Relaxed structures from a DFT study of the C54 TiSi2(001) / 6.8 S atoms per nm² / C54 TiSi2(001) junction

They can include metastable forms and reference structures, such as a clean host or a free molecule. Learned potentials proposed many of the starting structures, and made any amorphous part.

The stack (4 S, 62 Si and 31 Ti atoms), relaxed in r2SCAN under constraints:
97
Lattice="8.2279 0 0 -4.1139 7.1682 0 0 0 36" pbc="T T F"
Ti 2.057 1.195 6.5
Si 4.834 1.195 6.5
Si 7.508 1.195 6.5
Ti -2.057 3.584 6.5
Si 0.72 3.584 6.5
Si 3.394 3.584 6.5
Si -3.394 5.973 6.5
Si -0.72 5.973 6.5
Ti 2.057 5.973 6.5
Ti 0 0 8.63
Si 2.777 0 8.63
Si 5.451 0 8.63
Si -1.337 2.389 8.63
Si 1.337 2.389 8.63
Ti 4.114 2.389 8.63
Ti 0 4.779 8.63
Si 2.777 4.779 8.63
Si 5.451 4.779 8.63
Ti 6.18 1.189 10.75
Si 0.733 1.192 10.788
Si 3.397 1.181 10.78
Si -0.723 3.582 10.777
Ti 2.049 3.589 10.755
Si 4.827 3.597 10.769
Ti -2.063 5.973 10.782
Si 0.734 5.972 10.793
Si 3.369 5.987 10.792
Si 5.457 2.391 12.836
Si 1.334 0.003 12.927
Si 6.871 0.03 12.932
Ti 0.011 2.391 12.932
Si 2.756 2.399 12.866
Si -1.342 4.75 12.91
Si 1.327 4.761 12.914
Ti 4.104 4.786 12.936
Ti -0.032 7.138 12.953
Si 4.84 1.338 14.889
Ti 2.071 1.22 15.038
Si 3.254 3.505 14.953
Ti 6.109 3.533 15.019
Si 7.496 1.244 15.093
Si -0.648 5.699 15.091
Si -3.444 6.022 15.095
Ti 2.042 6.021 15.103
Si 0.655 3.616 15.201
Si -0.419 2.671 17.212
Si -1.982 5.561 17.201
Ti 0.108 0.085 17.31
S 2.523 0.734 17.309
S 5.622 3.224 17.324
S 1.86 6.653 17.351
S 2.451 3.708 18.321
Si -0.42 1.406 19.568
Ti 2.413 1.366 19.618
Ti -1.719 3.793 19.555
Si -3.124 6.178 19.578
Ti 2.349 6.181 19.619
Si 0.793 3.987 19.734
Si -0.496 6.103 19.708
Si 5.255 1.453 19.793
Si 3.96 3.533 19.872
Si 1.667 0.18 21.778
Ti 4.449 0.182 21.822
Si 7.222 0.212 21.783
Ti 0.334 2.57 21.772
Si 3.04 2.555 21.848
Si 5.816 2.612 21.837
Si -1.005 4.966 21.806
Si 1.698 4.965 21.807
Ti 4.44 4.994 21.805
Si 1.075 1.387 23.929
Si 3.733 1.389 23.942
Ti 6.51 1.392 23.949
Si -0.391 3.773 23.936
Si 5.168 3.793 23.948
Ti -1.725 6.17 23.941
Si 1.065 6.161 23.938
Si 3.701 6.183 23.94
Ti 2.391 3.783 23.957
Ti 0.336 0.197 26.086
Si 3.113 0.197 26.086
Si 5.787 0.197 26.086
Si -1.001 2.586 26.086
Si 1.673 2.586 26.086
Ti 4.45 2.586 26.086
Si -2.441 4.976 26.086
Ti 0.336 4.976 26.086
Si 3.113 4.976 26.086
Si -0.384 1.392 28.217
Ti 2.393 1.392 28.217
Si 5.17 1.392 28.217
Ti -1.721 3.781 28.217
Si 1.056 3.781 28.217
Si 3.73 3.781 28.217
Si -3.058 6.17 28.217
Si -0.384 6.17 28.217
Ti 2.393 6.17 28.217

The stack (4 S, 62 Si and 31 Ti atoms), relaxed in r2SCAN under constraints:
97
Lattice="8.2279 0 0 -4.1139 7.1682 0 0 0 36" pbc="T T F"
Ti 2.057 1.195 6.5
Si 4.834 1.195 6.5
Si 7.508 1.195 6.5
Ti -2.057 3.584 6.5
Si 0.72 3.584 6.5
Si 3.394 3.584 6.5
Si -3.394 5.973 6.5
Si -0.72 5.973 6.5
Ti 2.057 5.973 6.5
Ti 0 0 8.63
Si 2.777 0 8.63
Si 5.451 0 8.63
Si -1.337 2.389 8.63
Si 1.337 2.389 8.63
Ti 4.114 2.389 8.63
Ti 0 4.779 8.63
Si 2.777 4.779 8.63
Si 5.451 4.779 8.63
Si 0.727 1.19 10.78
Si 3.39 1.192 10.778
Ti 6.175 1.183 10.77
Si -0.726 3.591 10.772
Ti 2.058 3.58 10.759
Si 4.837 3.589 10.777
Ti -2.06 5.983 10.769
Si 0.729 5.974 10.778
Si 3.387 5.97 10.786
Si 1.348 0.019 12.925
Ti -0.009 2.393 12.915
Si 2.744 2.358 12.885
Si 5.439 2.381 12.863
Si -1.324 4.803 12.875
Si 1.355 4.782 12.885
Ti 4.117 4.774 12.932
Ti 0.004 7.165 12.932
Si 2.776 7.151 12.916
Si 7.481 1.219 15.029
Si 4.789 1.294 15.047
Si 3.423 3.475 15.007
Ti -2.043 3.56 14.963
Si 0.73 3.677 14.977
Si -3.269 5.974 15.011
Si -0.671 5.89 15.051
Ti 2.1 5.94 15.121
Ti 2.032 1.224 15.156
S 5.452 0.14 17.116
S 3.121 4.754 17.071
Si 6.572 2.237 17.174
Si 5.459 4.491 17.181
Si -1.571 6.554 17.249
Ti 4.012 7.142 17.191
S 1.36 2.098 17.355
Si 2.855 2.053 19.304
Ti -0.076 2.299 19.314
Si 5.325 2.242 19.369
Ti 3.843 4.634 19.376
Si -1.635 4.653 19.368
Si -2.811 6.914 19.407
Ti -0.005 6.88 19.356
Si 6.835 0.055 19.467
S 1.184 4.629 19.515
Ti 1.926 1.049 21.513
Si 4.711 1.052 21.522
Ti 6.032 3.428 21.544
Ti 1.926 5.817 21.491
Si 4.703 5.828 21.536
Si 7.392 1.076 21.569
Si 0.599 3.387 21.593
Si 3.254 3.381 21.566
Si -0.927 5.816 21.566
Si 1.22 2.217 23.702
Ti 3.999 2.235 23.69
Si 6.772 2.247 23.681
Ti -0.118 4.626 23.684
Si 2.677 4.625 23.672
Si 5.315 4.634 23.68
Si -1.447 7.021 23.669
Si 1.206 7.014 23.67
Ti 3.995 7.014 23.689
Si 0.603 1.041 25.826
Si 3.277 1.041 25.826
Ti 6.054 1.041 25.826
Si -0.837 3.43 25.826
Ti 1.94 3.43 25.826
Si 4.717 3.43 25.826
Ti -2.174 5.82 25.826
Si 0.603 5.82 25.826
Si 3.277 5.82 25.826
Ti -0.117 2.236 27.957
Si 2.66 2.236 27.957
Si 5.334 2.236 27.957
Si -1.454 4.625 27.957
Si 1.22 4.625 27.957
Ti 3.997 4.625 27.957
Si -2.894 7.015 27.957
Ti -0.117 7.015 27.957
Si 2.66 7.015 27.957

The stack (4 S, 62 Si and 31 Ti atoms), relaxed in r2SCAN under constraints:
97
Lattice="8.2279 0 0 -4.1139 7.1682 0 0 0 36" pbc="T T F"
Ti 2.057 1.195 6.5
Si 4.834 1.195 6.5
Si 7.508 1.195 6.5
Ti -2.057 3.584 6.5
Si 0.72 3.584 6.5
Si 3.394 3.584 6.5
Si -3.394 5.973 6.5
Si -0.72 5.973 6.5
Ti 2.057 5.973 6.5
Ti 0 0 8.63
Si 2.777 0 8.63
Si 5.451 0 8.63
Si -1.337 2.389 8.63
Si 1.337 2.389 8.63
Ti 4.114 2.389 8.63
Ti 0 4.779 8.63
Si 2.777 4.779 8.63
Si 5.451 4.779 8.63
Si 0.719 1.207 10.779
Si 3.396 1.191 10.779
Ti 6.179 1.182 10.754
Si -0.722 3.571 10.78
Ti 2.051 3.594 10.768
Si 4.829 3.593 10.764
Ti -2.052 5.97 10.767
Si 0.74 5.964 10.8
Si 3.373 5.985 10.791
Si 5.476 2.386 12.84
Si 1.343 0.029 12.866
Si 2.782 2.399 12.869
Si -1.338 4.755 12.884
Ti 4.134 4.79 12.918
Ti -0.006 7.156 12.948
Si 6.887 0.013 12.95
Ti 0.001 2.392 12.956
Si 1.37 4.77 12.975
Si 4.938 1.304 14.914
Si 3.35 3.52 14.946
Ti 2.09 1.205 15.008
Ti 6.151 3.543 15.003
Si -0.767 5.858 15.022
Si -3.492 6.193 15.015
Si 7.544 1.179 15.172
Si 0.767 3.567 15.166
Ti 2.095 5.935 15.218
Si -1.993 6.436 17.134
Si 4.089 5.259 17.235
S 2.534 1.431 17.343
Si 0.275 2.119 17.282
S 5.739 3.658 17.307
Ti -0.138 4.707 17.324
S 1.214 6.672 17.458
Si -0.622 1.092 19.404
Si 0.532 3.488 19.481
Ti 2.188 5.642 19.467
Si -0.969 5.791 19.548
Si -3.448 6.125 19.537
Si 5.159 0.937 19.579
Ti 6.009 3.414 19.633
Ti 2.066 1.158 19.668
S 3.365 3.434 19.711
Ti -0.041 7.039 21.637
Ti -0.008 2.262 21.666
Si -1.366 4.635 21.713
Si 1.251 4.664 21.699
Ti 4.097 4.658 21.654
Si 2.756 7.062 21.664
Si 2.771 2.231 21.799
Si 5.462 2.204 21.777
Si -2.804 7.049 21.757
Si 0.711 1.074 23.838
Si -0.742 3.447 23.837
Ti 2.044 3.466 23.845
Si 4.831 3.46 23.84
Si 0.72 5.851 23.817
Si 3.359 5.852 23.824
Si 3.4 1.036 23.862
Ti 6.171 1.05 23.869
Ti -2.068 5.833 23.858
Si 1.324 2.26 25.988
Ti 4.101 2.26 25.988
Si 6.878 2.26 25.988
Ti -0.013 4.649 25.988
Si 2.764 4.649 25.988
Si 5.438 4.649 25.988
Si -1.35 7.039 25.988
Si 1.324 7.039 25.988
Ti 4.101 7.039 25.988
Ti 2.044 1.065 28.118
Si 4.821 1.065 28.118
Si 7.495 1.065 28.118
Si 0.707 3.454 28.118
Si 3.381 3.454 28.118
Ti 6.158 3.454 28.118
Si -0.733 5.844 28.118
Ti 2.044 5.844 28.118
Si 4.821 5.844 28.118

The stack (4 S, 60 Si and 30 Ti atoms), relaxed in r2SCAN under constraints:
94
Lattice="8.2279 0 0 -4.1139 7.1682 0 0 0 36" pbc="T T F"
Ti 2.057 1.195 6.5
Si 4.834 1.195 6.5
Si 7.508 1.195 6.5
Ti -2.057 3.584 6.5
Si 0.72 3.584 6.5
Si 3.394 3.584 6.5
Si -3.394 5.973 6.5
Si -0.72 5.973 6.5
Ti 2.057 5.973 6.5
Ti 0 0 8.63
Si 2.777 0 8.63
Si 5.451 0 8.63
Si -1.337 2.389 8.63
Si 1.337 2.389 8.63
Ti 4.114 2.389 8.63
Ti 0 4.779 8.63
Si 2.777 4.779 8.63
Si 5.451 4.779 8.63
Si 0.719 1.195 10.783
Si 3.39 1.196 10.764
Ti 6.168 1.192 10.766
Si -0.723 3.574 10.777
Ti 2.053 3.592 10.778
Si 4.832 3.594 10.763
Ti -2.057 5.975 10.775
Si 0.731 5.968 10.767
Si 3.377 5.983 10.776
Si 1.321 0.021 12.899
Ti 0.001 2.388 12.927
Si 2.757 2.36 12.871
Si 5.457 2.419 12.87
Si -1.327 4.748 12.888
Si 1.349 4.798 12.932
Ti 4.116 4.787 12.899
Ti -0.018 7.146 12.88
Si 2.765 7.152 12.899
Si 4.897 1.179 14.861
Si 3.503 3.46 14.942
Si 7.537 1.193 15.032
Si 0.732 3.638 15.018
Si -3.383 5.955 15.045
Si -0.787 5.953 15.005
Ti 2.077 1.213 15.086
Ti 6.161 3.588 15.091
Ti 2.096 5.964 15.152
Si 2.124 3.324 16.957
S 2.699 0.02 17.114
Ti 4.424 1.95 17.136
S -1.225 2.495 17.116
Si 4.388 4.586 17.067
Ti 0.021 0.166 17.222
Ti -0.102 4.866 17.19
S 1.654 6.731 17.4
Si 1.42 4.411 19.205
Si 3.813 5.696 19.206
Si -1.305 4.732 19.508
Si 0.64 1.196 19.582
S 4.645 1.481 19.596
Ti 2.685 0.153 21.21
Ti -1.448 2.532 21.203
Si 1.491 2.655 21.186
Si 5.274 4.824 21.181
Si 7.918 0.071 21.341
Ti 2.676 4.929 21.291
Si 0.073 5.097 21.323
Si 5.418 0.086 21.376
Si 4.022 2.656 21.379
Si 1.956 1.346 23.384
Si -0.705 1.361 23.415
Si -2.145 3.741 23.384
Ti 0.621 3.724 23.4
Ti -3.468 6.112 23.405
Si -0.73 6.133 23.415
Ti 4.736 1.356 23.45
Si 3.431 3.769 23.489
Si 1.947 6.116 23.483
Si 1.348 0.152 25.578
Si 4.022 0.152 25.578
Ti 6.799 0.152 25.578
Si -0.092 2.542 25.578
Ti 2.685 2.542 25.578
Si 5.462 2.542 25.578
Ti -1.429 4.931 25.578
Si 1.348 4.931 25.578
Si 4.022 4.931 25.578
Ti 0.628 1.347 27.708
Si 3.405 1.347 27.708
Si 6.079 1.347 27.708
Si -0.709 3.736 27.708
Si 1.965 3.736 27.708
Ti 4.742 3.736 27.708
Si -2.149 6.126 27.708
Ti 0.628 6.126 27.708
Si 3.405 6.126 27.708

The stack (4 S, 58 Si and 29 Ti atoms), relaxed in r2SCAN under constraints:
91
Lattice="8.2279 0 0 -4.1139 7.1682 0 0 0 36" pbc="T T F"
Ti 2.057 1.195 6.5
Si 4.834 1.195 6.5
Si 7.508 1.195 6.5
Ti -2.057 3.584 6.5
Si 0.72 3.584 6.5
Si 3.394 3.584 6.5
Si -3.394 5.973 6.5
Si -0.72 5.973 6.5
Ti 2.057 5.973 6.5
Ti 0 0 8.63
Si 2.777 0 8.63
Si 5.451 0 8.63
Si -1.337 2.389 8.63
Si 1.337 2.389 8.63
Ti 4.114 2.389 8.63
Ti 0 4.779 8.63
Si 2.777 4.779 8.63
Si 5.451 4.779 8.63
Si 0.714 1.216 10.787
Si 3.387 1.189 10.776
Ti 6.169 1.193 10.769
Si -0.724 3.576 10.791
Ti 2.057 3.589 10.774
Si 4.848 3.575 10.762
Ti -2.059 5.972 10.766
Si 0.724 5.971 10.785
Si 3.385 5.976 10.764
Si 1.332 0.026 12.876
Si 2.773 2.371 12.889
Si 5.459 2.396 12.889
Si -1.347 4.758 12.892
Si 1.353 4.792 12.927
Ti 4.12 4.772 12.867
Ti 0.004 7.159 12.931
Si 2.769 7.155 12.905
Ti -0.016 2.394 12.983
Si 7.461 1.059 15.027
Si 4.772 1.299 15.027
Si 3.412 3.503 14.985
Si -0.771 5.929 15.008
Si -3.364 6.033 14.958
Ti 2.035 1.183 15.112
Si 0.823 3.635 15.124
Ti 6.162 3.574 15.11
Ti 2.16 5.924 15.117
S 3.583 0.309 16.881
Si 4.252 4.75 16.879
Si 1.437 2.872 17.384
Ti -0.018 5.027 17.395
S 0.423 0.991 17.534
Ti 5.964 1.144 17.478
S -1.719 3.418 17.461
S 2.264 5.902 17.573
Si 3.714 2.605 18.086
Si -2.37 6.071 18.278
Ti 1.865 1.237 19.894
Ti 6.039 3.633 19.85
Si 0.591 3.662 19.869
Ti 1.899 6.061 19.929
Si 4.617 1.2 19.967
Si 7.346 1.364 20.021
Si -0.682 6.055 19.954
Si 3.185 3.729 20.106
Si 4.527 5.863 20.158
Si 2.62 0.068 22.088
Si 5.288 0.086 22.117
Ti 8.078 0.098 22.13
Si 1.169 2.478 22.085
Ti 3.958 2.453 22.145
Si 6.732 2.482 22.109
Ti -0.142 4.839 22.127
Si 5.352 4.807 22.137
Si 2.607 4.886 22.173
Si 0.563 1.274 24.277
Si 3.237 1.274 24.277
Ti 6.014 1.274 24.277
Si -0.877 3.663 24.277
Ti 1.9 3.663 24.277
Si 4.677 3.663 24.277
Ti -2.214 6.053 24.277
Si 0.563 6.053 24.277
Si 3.237 6.053 24.277
Si 1.18 0.079 26.407
Ti 3.957 0.079 26.407
Si 6.734 0.079 26.407
Ti -0.157 2.469 26.407
Si 2.62 2.469 26.407
Si 5.294 2.469 26.407
Si -1.494 4.858 26.407
Si 1.18 4.858 26.407
Ti 3.957 4.858 26.407

One of the parted halves (2 S, 32 Si and 16 Ti atoms), relaxed in r2SCAN with the first 18 atoms held:
50
Lattice="8.2279 0 0 -4.1139 7.1682 0 0 0 36" pbc="T T F"
Ti 2.057 1.195 6.5
Si 4.834 1.195 6.5
Si 7.508 1.195 6.5
Ti -2.057 3.584 6.5
Si 0.72 3.584 6.5
Si 3.394 3.584 6.5
Si -3.394 5.973 6.5
Si -0.72 5.973 6.5
Ti 2.057 5.973 6.5
Ti 0 0 8.63
Si 2.777 0 8.63
Si 5.451 0 8.63
Si -1.337 2.389 8.63
Si 1.337 2.389 8.63
Ti 4.114 2.389 8.63
Ti 0 4.779 8.63
Si 2.777 4.779 8.63
Si 5.451 4.779 8.63
Si 0.727 1.198 10.769
Si 3.385 1.19 10.765
Ti 6.169 1.198 10.79
Si -0.734 3.585 10.763
Ti 2.055 3.594 10.775
Si 4.843 3.582 10.784
Ti -2.056 5.965 10.766
Si 0.732 5.973 10.763
Si 3.383 5.979 10.777
Si 1.301 0.008 12.874
Ti -0.038 2.374 12.89
Si 2.768 2.363 12.877
Si -1.37 4.739 12.913
Si 1.33 4.817 12.903
Ti 4.116 4.79 12.906
Ti 0 7.159 12.893
Si 2.784 7.161 12.946
Si 5.452 2.393 12.953
Si 0.884 3.504 14.901
Si -0.998 6.063 14.908
Si -0.611 1.085 15.04
Si 4.743 1.196 15
Si 3.329 3.562 15.012
Ti 2.06 1.226 15.128
Ti 6.124 3.599 15.125
Ti 2.049 5.968 15.122
Si -3.428 6.081 15.1
S -0.031 4.787 16.436
Si 6.181 1.091 16.848
Si 4.033 4.804 16.916
Ti 4.016 2.339 17.136
S 2.08 1.218 17.478

One of the parted halves (2 S, 30 Si and 15 Ti atoms), relaxed in r2SCAN with the first 18 atoms held:
47
Lattice="8.2279 0 0 -4.1139 7.1682 0 0 0 36" pbc="T T F"
Si 0.901 1.175 25.986
Si 3.575 1.175 25.986
Ti 6.352 1.175 25.986
Si -0.539 3.564 25.986
Ti 2.238 3.564 25.986
Si 5.015 3.564 25.986
Ti -1.876 5.954 25.986
Si 0.901 5.954 25.986
Si 3.575 5.954 25.986
Ti 0.181 2.369 28.116
Si 2.958 2.369 28.116
Si 5.632 2.369 28.116
Si -1.156 4.759 28.116
Si 1.518 4.759 28.116
Ti 4.295 4.759 28.116
Si -2.596 7.148 28.116
Ti 0.181 7.148 28.116
Si 2.958 7.148 28.116
S 0.179 4.759 18.094
S 6.352 1.175 18.154
Si 1.602 0.058 19.488
Si 2.872 2.293 19.49
Ti 0.192 2.362 19.563
Si 5.3 2.462 19.623
Si 1.754 4.5 19.646
Ti 4.294 4.759 19.627
Si -1.395 5.017 19.646
Si 3.29 7.057 19.623
Ti 0.167 7.157 19.562
Si -0.567 1.19 21.704
Ti 2.237 1.175 21.743
Si 5.041 1.16 21.703
Si 3.552 3.534 21.716
Ti -1.883 3.562 21.688
Si 0.855 3.557 21.711
Si -3.191 5.983 21.716
Si -0.495 5.96 21.71
Ti 2.244 5.956 21.688
Si -1.145 2.381 23.844
Ti 4.292 2.361 23.845
Si -2.615 4.755 23.835
Ti 0.18 4.759 23.848
Si 2.976 4.763 23.836
Si 1.506 7.137 23.843
Ti -3.931 7.157 23.845
Si 1.504 2.376 23.851
Si -1.143 7.142 23.851

One of the parted halves (1 S, 32 Si and 16 Ti atoms), relaxed in r2SCAN with the first 18 atoms held:
49
Lattice="8.2279 0 0 -4.1139 7.1682 0 0 0 36" pbc="T T F"
Ti 2.057 1.195 6.5
Si 4.834 1.195 6.5
Si 7.508 1.195 6.5
Ti -2.057 3.584 6.5
Si 0.72 3.584 6.5
Si 3.394 3.584 6.5
Si -3.394 5.973 6.5
Si -0.72 5.973 6.5
Ti 2.057 5.973 6.5
Ti 0 0 8.63
Si 2.777 0 8.63
Si 5.451 0 8.63
Si -1.337 2.389 8.63
Si 1.337 2.389 8.63
Ti 4.114 2.389 8.63
Ti 0 4.779 8.63
Si 2.777 4.779 8.63
Si 5.451 4.779 8.63
Si 0.728 1.193 10.77
Si 3.384 1.197 10.763
Ti 6.17 1.196 10.792
Si -0.729 3.587 10.775
Ti 2.062 3.587 10.768
Si 4.849 3.583 10.789
Ti -2.056 5.969 10.76
Si 0.733 5.966 10.769
Si 3.387 5.976 10.785
Si 1.323 0 12.876
Ti -0.014 2.382 12.904
Si 2.758 2.371 12.881
Si -1.372 4.775 12.913
Si 1.346 4.787 12.9
Ti 4.114 4.784 12.925
Ti -0.01 7.157 12.884
Si 5.464 2.392 12.957
Si 2.781 7.159 12.951
Si -0.576 1.091 15.023
Si 4.72 1.169 14.992
Si 3.224 3.555 15.02
Si 0.694 3.703 14.964
Si -0.774 5.898 14.972
Ti 2.074 1.202 15.128
Ti 6.126 3.581 15.126
Ti 2.07 5.977 15.142
Si -3.318 6.058 15.086
Si 6.193 1.123 16.811
Si 4.067 4.782 16.864
Ti 3.997 2.321 17.126
S 2.006 1.29 17.468

One of the parted halves (3 S, 30 Si and 15 Ti atoms), relaxed in r2SCAN with the first 18 atoms held:
48
Lattice="8.2279 0 0 -4.1139 7.1682 0 0 0 36" pbc="T T F"
Si 0.901 1.175 25.986
Si 3.575 1.175 25.986
Ti 6.352 1.175 25.986
Si -0.539 3.564 25.986
Ti 2.238 3.564 25.986
Si 5.015 3.564 25.986
Ti -1.876 5.954 25.986
Si 0.901 5.954 25.986
Si 3.575 5.954 25.986
Ti 0.181 2.369 28.116
Si 2.958 2.369 28.116
Si 5.632 2.369 28.116
Si -1.156 4.759 28.116
Si 1.518 4.759 28.116
Ti 4.295 4.759 28.116
Si -2.596 7.148 28.116
Ti 0.181 7.148 28.116
Si 2.958 7.148 28.116
S 2.212 1.188 17.794
S 6.349 1.169 18.147
S 0.185 4.769 18.064
Ti 4.249 0.009 19.557
Ti 0.23 2.337 19.554
Si 2.935 2.426 19.551
Si 5.384 2.5 19.623
Si 1.748 4.578 19.625
Ti 4.296 4.758 19.621
Si -1.383 4.938 19.621
Si 3.207 7.015 19.627
Si -2.571 7.09 19.552
Si -0.557 1.176 21.699
Ti 2.238 1.175 21.685
Si 5.033 1.174 21.699
Ti -1.868 3.56 21.698
Si 0.871 3.567 21.697
Si -0.51 5.95 21.696
Ti 2.229 5.957 21.701
Si 3.578 3.579 21.758
Si -3.217 5.939 21.758
Si -1.136 2.373 23.843
Si 1.504 2.369 23.835
Si -2.606 4.751 23.844
Ti 0.181 4.759 23.842
Si 2.968 4.767 23.845
Si -1.143 7.149 23.835
Si 1.497 7.145 23.844
Ti 4.296 2.361 23.852
Ti -3.934 7.157 23.852

One of the parted halves (3 S, 31 Si and 16 Ti atoms), relaxed in r2SCAN with the first 18 atoms held:
50
Lattice="8.2279 0 0 -4.1139 7.1682 0 0 0 36" pbc="T T F"
Ti 2.057 1.195 6.5
Si 4.834 1.195 6.5
Si 7.508 1.195 6.5
Ti -2.057 3.584 6.5
Si 0.72 3.584 6.5
Si 3.394 3.584 6.5
Si -3.394 5.973 6.5
Si -0.72 5.973 6.5
Ti 2.057 5.973 6.5
Ti 0 0 8.63
Si 2.777 0 8.63
Si 5.451 0 8.63
Si -1.337 2.389 8.63
Si 1.337 2.389 8.63
Ti 4.114 2.389 8.63
Ti 0 4.779 8.63
Si 2.777 4.779 8.63
Si 5.451 4.779 8.63
Si 0.731 1.2 10.772
Si 3.385 1.199 10.787
Ti 6.174 1.191 10.768
Si -0.729 3.58 10.781
Ti 2.06 3.583 10.789
Si 4.842 3.59 10.758
Ti -2.057 5.979 10.772
Si 0.727 5.964 10.776
Si 3.386 5.975 10.756
Si 1.362 0.038 12.921
Ti 0.023 2.404 12.925
Si 2.757 2.394 12.948
Si 5.482 2.429 12.871
Si -1.312 4.77 12.899
Si 1.341 4.779 12.939
Ti 4.119 4.799 12.883
Ti -0.013 7.137 12.906
Si 2.781 7.13 12.882
Si 4.847 1.233 14.87
Si 7.33 1.217 14.907
Si -3.081 5.865 14.913
Si 3.527 3.586 14.995
Ti 2.137 1.178 15.13
Si 0.657 3.722 15.074
Si -0.658 5.909 15.145
Ti 2.122 5.952 15.067
Ti 6.176 3.546 15.164
S 4.103 7.095 16.439
Si 2.13 3.695 16.852
Ti 4.21 2.233 17.02
S -0.617 7.133 17.101
S 6.171 3.317 17.489

One of the parted halves (1 S, 31 Si and 15 Ti atoms), relaxed in r2SCAN with the first 18 atoms held:
47
Lattice="8.2279 0 0 -4.1139 7.1682 0 0 0 36" pbc="T T F"
Si 0.901 1.175 25.986
Si 3.575 1.175 25.986
Ti 6.352 1.175 25.986
Si -0.539 3.564 25.986
Ti 2.238 3.564 25.986
Si 5.015 3.564 25.986
Ti -1.876 5.954 25.986
Si 0.901 5.954 25.986
Si 3.575 5.954 25.986
Ti 0.181 2.369 28.116
Si 2.958 2.369 28.116
Si 5.632 2.369 28.116
Si -1.156 4.759 28.116
Si 1.518 4.759 28.116
Ti 4.295 4.759 28.116
Si -2.596 7.148 28.116
Ti 0.181 7.148 28.116
Si 2.958 7.148 28.116
Si 6.296 1.162 17.858
S -1.83 5.969 18.185
Ti 0.114 2.323 19.523
Si 1.643 4.645 19.535
Ti 0.244 7.165 19.497
Si 5.48 2.411 19.595
Si 2.917 2.491 19.587
Ti 4.303 4.771 19.616
Si 2.985 7.005 19.556
Si 1.301 0.093 19.672
Si -0.776 4.696 19.653
Si -0.58 1.155 21.68
Ti 2.244 1.181 21.736
Si 5.027 1.177 21.695
Si 0.909 3.539 21.695
Ti -1.872 3.577 21.683
Si 3.555 3.568 21.732
Si -3.186 5.941 21.722
Ti 2.224 5.947 21.742
Si -0.534 6.01 21.702
Si -1.139 2.371 23.828
Ti 4.292 2.364 23.847
Si -2.6 4.749 23.844
Ti 0.182 4.765 23.834
Ti -3.934 7.148 23.836
Si 1.507 7.157 23.85
Si 1.499 2.371 23.853
Si 2.968 4.757 23.855
Si -1.152 7.151 23.856

One of the parted halves (2 S, 32 Si and 16 Ti atoms), relaxed in r2SCAN with the first 18 atoms held:
50
Lattice="8.2279 0 0 -4.1139 7.1682 0 0 0 36" pbc="T T F"
Ti 2.057 1.195 6.5
Si 4.834 1.195 6.5
Si 7.508 1.195 6.5
Ti -2.057 3.584 6.5
Si 0.72 3.584 6.5
Si 3.394 3.584 6.5
Si -3.394 5.973 6.5
Si -0.72 5.973 6.5
Ti 2.057 5.973 6.5
Ti 0 0 8.63
Si 2.777 0 8.63
Si 5.451 0 8.63
Si -1.337 2.389 8.63
Si 1.337 2.389 8.63
Ti 4.114 2.389 8.63
Ti 0 4.779 8.63
Si 2.777 4.779 8.63
Si 5.451 4.779 8.63
Si 0.727 1.198 10.769
Si 3.385 1.19 10.765
Ti 6.169 1.198 10.79
Si -0.734 3.585 10.762
Ti 2.055 3.594 10.776
Si 4.843 3.582 10.783
Ti -2.056 5.964 10.766
Si 0.732 5.972 10.764
Si 3.383 5.979 10.778
Si 1.301 0.008 12.874
Ti -0.037 2.375 12.889
Si 2.768 2.363 12.878
Si -1.369 4.739 12.913
Si 1.331 4.816 12.904
Ti 4.116 4.791 12.906
Ti 0.001 7.159 12.894
Si 2.785 7.162 12.948
Si 5.452 2.394 12.952
Si 0.884 3.502 14.902
Si -0.999 6.063 14.907
Si -0.61 1.087 15.041
Si 4.745 1.199 14.999
Si 3.328 3.563 15.012
Ti 2.061 1.226 15.129
Ti 6.124 3.599 15.124
Ti 2.048 5.97 15.123
Si -3.428 6.081 15.1
S -0.032 4.788 16.435
Si 6.181 1.091 16.848
Si 4.03 4.806 16.916
Ti 4.019 2.341 17.135
S 2.087 1.212 17.479

One of the parted halves (2 S, 30 Si and 15 Ti atoms), relaxed in r2SCAN with the first 18 atoms held:
47
Lattice="8.2279 0 0 -4.1139 7.1682 0 0 0 36" pbc="T T F"
Si 0.901 1.175 25.986
Si 3.575 1.175 25.986
Ti 6.352 1.175 25.986
Si -0.539 3.564 25.986
Ti 2.238 3.564 25.986
Si 5.015 3.564 25.986
Ti -1.876 5.954 25.986
Si 0.901 5.954 25.986
Si 3.575 5.954 25.986
Ti 0.181 2.369 28.116
Si 2.958 2.369 28.116
Si 5.632 2.369 28.116
Si -1.156 4.759 28.116
Si 1.518 4.759 28.116
Ti 4.295 4.759 28.116
Si -2.596 7.148 28.116
Ti 0.181 7.148 28.116
Si 2.958 7.148 28.116
S 6.049 3.709 17.795
S 2.196 3.517 18.184
Si 5.711 2.266 19.53
Ti 4.316 4.738 19.533
Si -1.241 4.865 19.531
Si 7.115 0.088 19.574
Ti 0.201 2.368 19.584
Si -2.576 7.042 19.587
Ti 0.189 7.143 19.624
Si 3.23 2.228 19.66
Si 1.216 4.851 19.652
Si -0.537 1.175 21.715
Ti 2.232 1.172 21.709
Si 0.917 3.547 21.716
Ti -1.876 3.565 21.662
Si 3.558 3.578 21.692
Si -3.219 5.949 21.709
Ti 2.23 5.954 21.684
Si 5.012 1.161 21.753
Si -0.55 5.964 21.753
Si -1.151 2.379 23.84
Ti 4.288 2.38 23.846
Si -2.61 4.754 23.838
Si 2.968 4.767 23.837
Ti -3.934 7.148 23.847
Si -1.144 7.15 23.848
Si 1.508 7.142 23.842
Si 1.506 2.362 23.851
Ti 0.185 4.751 23.851
